Relaxed surfaces of Sr2ZnReO6 (I4/m)

Miller indices refer to the conventional cell with roughly a = 5.6 Å, c = 8.0 Å. A slab's termination, or an adsorbate's site, needn't be the most stable one. Unless it was free, the lattice is the bulk crystal's, which may come from another functional.

A (101) slab (24 O, 4 Re, 8 Sr and 4 Zn atoms), relaxed in RPBE with the first 20 atoms held:
40
Lattice="5.7309 0 0 -0.1103 9.861 0 0 0 23.702" pbc="T T F"
Re 0 3.266 10.032
Re 2.81 8.196 10.032
O 3.162 0.028 10.938
O 0.241 4.958 10.938
O 1.393 2.472 11.144
O 4.203 7.402 11.144
Sr 2.865 4.899 11.198
Sr -0.055 9.829 11.198
O 4.397 2.757 11.339
O 1.476 7.687 11.339
Zn 2.92 1.601 12.363
Zn 0 6.532 12.363
O 1.444 0.446 13.388
O 4.254 5.377 13.388
Sr 0.054 3.234 13.529
Sr 2.865 8.165 13.529
O 4.448 0.731 13.583
O 1.527 5.661 13.583
O 2.679 3.175 13.789
O 5.489 8.105 13.789
Zn 4.008 0.479 5.098
Zn 1.087 5.409 5.098
O 1.337 3.64 8.841
O 4.147 8.571 8.841
Sr 2.867 1.624 9.008
Sr -0.054 6.554 9.008
O 4.435 4.149 9.06
O 1.514 9.079 9.06
O 5.375 1.627 9.242
O 2.455 6.557 9.242
Re 2.937 4.866 14.798
Re 0.016 9.797 14.798
O 0.467 1.575 15.545
O 3.277 6.505 15.545
Sr 2.992 1.565 15.66
O 4.231 3.969 15.718
Sr 0.072 6.496 15.66
O 1.311 8.9 15.718
O 1.58 4.477 15.934
O 4.39 9.407 15.934

A (101) slab (24 O, 4 Re, 8 Sr and 4 Zn atoms), relaxed in RPBE with the first 22 atoms held:
40
Lattice="5.7309 0 0 -0.1103 9.861 0 0 0 23.702" pbc="T T F"
Zn 4.008 0.479 3.848
Zn 1.087 5.409 3.848
O 1.337 3.64 7.591
O 4.147 8.571 7.591
Sr 2.867 1.624 7.758
O 4.435 4.149 7.81
Sr -0.054 6.554 7.758
O 1.514 9.079 7.81
O 5.375 1.627 7.992
O 2.455 6.557 7.992
Re 0 3.266 8.782
Re 2.81 8.196 8.782
O 3.162 0.028 9.688
O 0.241 4.958 9.688
O 1.393 2.472 9.894
Sr 2.865 4.899 9.948
O 4.203 7.402 9.894
Sr -0.055 9.829 9.948
O 4.397 2.757 10.089
O 1.476 7.687 10.089
Zn 2.92 1.601 11.113
Zn 0 6.532 11.113
O 1.529 0.441 12.231
O 4.339 5.372 12.231
Sr 0.036 3.223 12.293
Sr 2.847 8.154 12.293
O 4.549 0.902 12.37
O 1.628 5.833 12.37
O 2.583 3.301 12.457
O 5.393 8.232 12.457
Re 2.918 4.885 13.58
Re -0.003 9.815 13.58
O 0.502 1.549 14.383
Sr 2.976 1.596 14.375
Sr 0.055 6.526 14.375
O 3.312 6.48 14.383
O 4.143 3.88 14.482
O 1.222 8.81 14.482
O 1.512 4.504 14.655
O 4.323 9.434 14.655

A (101) slab (24 O, 4 Re, 8 Sr and 4 Zn atoms), relaxed in RPBE with the first 26 atoms held:
40
Lattice="5.7309 0 0 -0.1103 9.861 0 0 0 23.702" pbc="T T F"
O 1.58 4.477 6.518
O 4.39 9.407 6.518
O 4.231 3.969 6.734
O 1.311 8.9 6.734
Sr 2.992 1.565 6.793
Sr 0.072 6.496 6.793
O 0.467 1.575 6.907
O 3.277 6.505 6.907
Re 2.937 4.866 7.654
Re 0.016 9.797 7.654
O 2.679 3.175 8.663
O 5.489 8.105 8.663
O 4.448 0.731 8.869
Sr 0.054 3.234 8.923
O 1.527 5.661 8.869
Sr 2.865 8.165 8.923
O 1.444 0.446 9.064
O 4.254 5.377 9.064
Zn 2.92 1.601 10.089
Zn 0 6.532 10.089
O 4.397 2.757 11.113
O 1.476 7.687 11.113
O 1.393 2.472 11.308
Sr 2.865 4.899 11.254
O 4.203 7.402 11.308
Sr -0.055 9.829 11.254
O 0.304 4.919 11.481
O 3.114 9.849 11.481
Re -0.002 3.264 12.518
Re 2.808 8.195 12.518
O 5.368 1.631 13.269
O 2.447 6.562 13.269
Sr 2.859 1.626 13.369
O 4.444 4.2 13.416
Sr -0.061 6.557 13.369
O 1.523 9.131 13.416
O 1.346 3.636 13.672
O 4.156 8.567 13.672
Zn 3.487 0.382 17.414
Zn 0.566 5.312 17.414

A (101) slab with N added as an adsorbate (1 N, 24 O, 4 Re, 8 Sr and 4 Zn atoms), relaxed in RPBE with the first 22 atoms held:
41
Lattice="5.7309 0 0 -0.1103 9.861 0 0 0 23.702" pbc="T T F"
Zn 4.008 0.479 3.848
Zn 1.087 5.409 3.848
O 1.337 3.64 7.591
O 4.147 8.571 7.591
Sr 2.867 1.624 7.758
O 4.435 4.149 7.81
Sr -0.054 6.554 7.758
O 1.514 9.079 7.81
O 5.375 1.627 7.992
O 2.455 6.557 7.992
Re 0 3.266 8.782
Re 2.81 8.196 8.782
O 3.162 0.028 9.688
O 0.241 4.958 9.688
O 1.393 2.472 9.894
Sr 2.865 4.899 9.948
O 4.203 7.402 9.894
Sr -0.055 9.829 9.948
O 4.397 2.757 10.089
O 1.476 7.687 10.089
Zn 2.92 1.601 11.113
Zn 0 6.532 11.113
O 4.245 5.411 12.068
Sr 0.022 3.177 12.205
O 5.347 8.3 12.328
O 4.452 0.972 12.387
O 2.594 3.312 12.399
Sr 2.822 8.145 12.412
O 1.537 5.769 12.462
O 1.38 0.695 12.569
Re 2.963 4.876 13.496
Re -0.051 9.641 13.619
O 4.368 3.96 14.282
O 3.369 6.449 14.331
O 1.128 8.344 14.295
Sr 3.095 1.703 14.403
Sr 0.095 6.222 14.564
O 4.172 9.377 14.571
O 1.753 4.327 14.742
O 0.084 1.687 14.856
N 0.816 0.712 15.291

A (101) slab with N added as an adsorbate (1 N, 24 O, 4 Re, 8 Sr and 4 Zn atoms), relaxed in RPBE with the first 22 atoms held:
41
Lattice="5.7309 0 0 -0.1103 9.861 0 0 0 23.702" pbc="T T F"
Zn 4.008 0.479 3.848
Zn 1.087 5.409 3.848
O 1.337 3.64 7.591
O 4.147 8.571 7.591
Sr 2.867 1.624 7.758
O 4.435 4.149 7.81
Sr -0.054 6.554 7.758
O 1.514 9.079 7.81
O 5.375 1.627 7.992
O 2.455 6.557 7.992
Re 0 3.266 8.782
Re 2.81 8.196 8.782
O 3.162 0.028 9.688
O 0.241 4.958 9.688
O 1.393 2.472 9.894
Sr 2.865 4.899 9.948
O 4.203 7.402 9.894
Sr -0.055 9.829 9.948
O 4.397 2.757 10.089
O 1.476 7.687 10.089
Zn 2.92 1.601 11.113
Zn 0 6.532 11.113
O 1.479 0.407 12.127
O 4.152 5.434 12.106
Sr 0.054 3.244 12.233
Sr 2.86 8.127 12.301
O 4.529 0.916 12.412
O 1.443 5.709 12.481
O 5.383 8.213 12.481
O 2.542 3.228 12.576
Re 2.98 4.872 13.555
Re 0.075 9.825 13.56
O 0.63 1.555 14.344
O 4.471 3.991 14.289
Sr 0.042 6.549 14.432
O 3.306 6.52 14.356
O 1.32 8.815 14.418
Sr 3.146 1.641 14.451
O 4.443 9.462 14.703
N 1.886 4.488 15.04
O 1.329 4.627 16.124

A (101) slab with C added as an adsorbate (1 C, 24 O, 4 Re, 8 Sr and 4 Zn atoms), relaxed in RPBE with the first 26 atoms held:
41
Lattice="5.7309 0 0 -0.1103 9.861 0 0 0 23.702" pbc="T T F"
O 1.58 4.477 6.518
O 4.39 9.407 6.518
O 4.231 3.969 6.734
O 1.311 8.9 6.734
Sr 2.992 1.565 6.793
Sr 0.072 6.496 6.793
O 0.467 1.575 6.907
O 3.277 6.505 6.907
Re 2.937 4.866 7.654
Re 0.016 9.797 7.654
O 2.679 3.175 8.663
O 5.489 8.105 8.663
O 4.448 0.731 8.869
Sr 0.054 3.234 8.923
O 1.527 5.661 8.869
Sr 2.865 8.165 8.923
O 1.444 0.446 9.064
O 4.254 5.377 9.064
Zn 2.92 1.601 10.089
Zn 0 6.532 10.089
O 4.397 2.757 11.113
O 1.476 7.687 11.113
O 1.393 2.472 11.308
Sr 2.865 4.899 11.254
O 4.203 7.402 11.308
Sr -0.055 9.829 11.254
O 0.274 4.927 11.452
O 3.143 9.808 11.467
Re 2.798 8.164 12.446
Re -0.016 3.219 12.472
O 5.447 1.592 13.241
O 2.426 6.545 13.232
O 4.348 4.101 13.37
Sr -0.052 6.315 13.491
O 1.731 9.15 13.513
O 1.233 3.781 13.68
O 4.306 8.392 13.71
Sr 2.861 1.875 13.752
Zn 3.966 9.278 15.354
C 3.291 0.842 16.353
Zn 4.949 1.306 17.135

A (101) slab with C added as an adsorbate (1 C, 24 O, 4 Re, 8 Sr and 4 Zn atoms), relaxed in RPBE with the first 22 atoms held:
41
Lattice="5.7309 0 0 -0.1103 9.861 0 0 0 23.702" pbc="T T F"
Zn 4.008 0.479 3.848
Zn 1.087 5.409 3.848
O 1.337 3.64 7.591
O 4.147 8.571 7.591
Sr 2.867 1.624 7.758
O 4.435 4.149 7.81
Sr -0.054 6.554 7.758
O 1.514 9.079 7.81
O 5.375 1.627 7.992
O 2.455 6.557 7.992
Re 0 3.266 8.782
Re 2.81 8.196 8.782
O 3.162 0.028 9.688
O 0.241 4.958 9.688
O 1.393 2.472 9.894
Sr 2.865 4.899 9.948
O 4.203 7.402 9.894
Sr -0.055 9.829 9.948
O 4.397 2.757 10.089
O 1.476 7.687 10.089
Zn 2.92 1.601 11.113
Zn 0 6.532 11.113
Sr 0.12 3.405 12.121
Sr 2.918 7.857 12.164
O 4.169 5.653 12.284
O 5.188 1.027 12.362
O 1.452 5.678 12.398
O 2.159 0.337 12.604
O 2.633 3.164 12.577
O 5.466 8.244 12.753
Re 2.973 4.765 13.549
Re 0.426 9.781 13.542
O 4.612 3.93 14.254
Sr 3.57 1.679 14.508
Sr 0.056 6.21 14.523
O 1.614 8.23 14.63
O 3.51 7.076 14.884
O 0.411 0.925 14.977
O 1.999 4.685 15.008
C 2.884 8.21 15.051
O 3.448 9.243 15.516

A (101) slab with O added as an adsorbate (25 O, 4 Re, 8 Sr and 4 Zn atoms), relaxed in RPBE with the first 26 atoms held:
41
Lattice="5.7309 0 0 -0.1103 9.861 0 0 0 23.702" pbc="T T F"
O 1.58 4.477 6.518
O 4.39 9.407 6.518
O 4.231 3.969 6.734
O 1.311 8.9 6.734
Sr 2.992 1.565 6.793
Sr 0.072 6.496 6.793
O 0.467 1.575 6.907
O 3.277 6.505 6.907
Re 2.937 4.866 7.654
Re 0.016 9.797 7.654
O 2.679 3.175 8.663
O 5.489 8.105 8.663
O 4.448 0.731 8.869
Sr 0.054 3.234 8.923
O 1.527 5.661 8.869
Sr 2.865 8.165 8.923
O 1.444 0.446 9.064
O 4.254 5.377 9.064
Zn 2.92 1.601 10.089
Zn 0 6.532 10.089
O 4.397 2.757 11.113
O 1.476 7.687 11.113
O 1.393 2.472 11.308
Sr 2.865 4.899 11.254
O 4.203 7.402 11.308
Sr -0.055 9.829 11.254
O 0.337 4.831 11.358
O 3.083 9.859 11.439
Re 0.005 3.252 12.407
Re 2.789 8.138 12.452
O 5.364 1.663 13.239
O 2.539 6.533 13.252
O 1.4 9.032 13.342
Sr 2.879 1.324 13.548
O 4.793 4.292 13.518
O 1.631 3.474 13.638
O 3.986 8.78 13.689
Sr -0.071 6.998 14.101
Zn 1.387 4.548 15.122
O 0.776 5.943 15.982
Zn 2.44 0.226 17.362

A (101) slab with O added as an adsorbate (25 O, 4 Re, 8 Sr and 4 Zn atoms), relaxed in RPBE with the first 22 atoms held:
41
Lattice="5.7309 0 0 -0.1103 9.861 0 0 0 23.702" pbc="T T F"
Zn 4.008 0.479 3.848
Zn 1.087 5.409 3.848
O 1.337 3.64 7.591
O 4.147 8.571 7.591
Sr 2.867 1.624 7.758
O 4.435 4.149 7.81
Sr -0.054 6.554 7.758
O 1.514 9.079 7.81
O 5.375 1.627 7.992
O 2.455 6.557 7.992
Re 0 3.266 8.782
Re 2.81 8.196 8.782
O 3.162 0.028 9.688
O 0.241 4.958 9.688
O 1.393 2.472 9.894
Sr 2.865 4.899 9.948
O 4.203 7.402 9.894
Sr -0.055 9.829 9.948
O 4.397 2.757 10.089
O 1.476 7.687 10.089
Zn 2.92 1.601 11.113
Zn 0 6.532 11.113
O 4.789 0.838 12.128
O 4.307 5.397 12.146
Sr 0.064 3.219 12.245
Sr 2.748 8.161 12.35
O 1.607 0.498 12.352
O 1.588 5.687 12.391
O 2.673 3.235 12.475
O -0.053 8.131 12.649
Re 2.966 4.863 13.548
Re 5.578 9.82 13.553
O 3.877 9.532 14.152
O 3.277 6.479 14.34
O 4.325 3.981 14.398
O 0.289 1.469 14.5
Sr 2.741 1.665 14.5
Sr 0.061 6.347 14.48
O 1.673 4.351 14.72
O 1.47 9.01 14.684
O 0.186 8.751 15.291
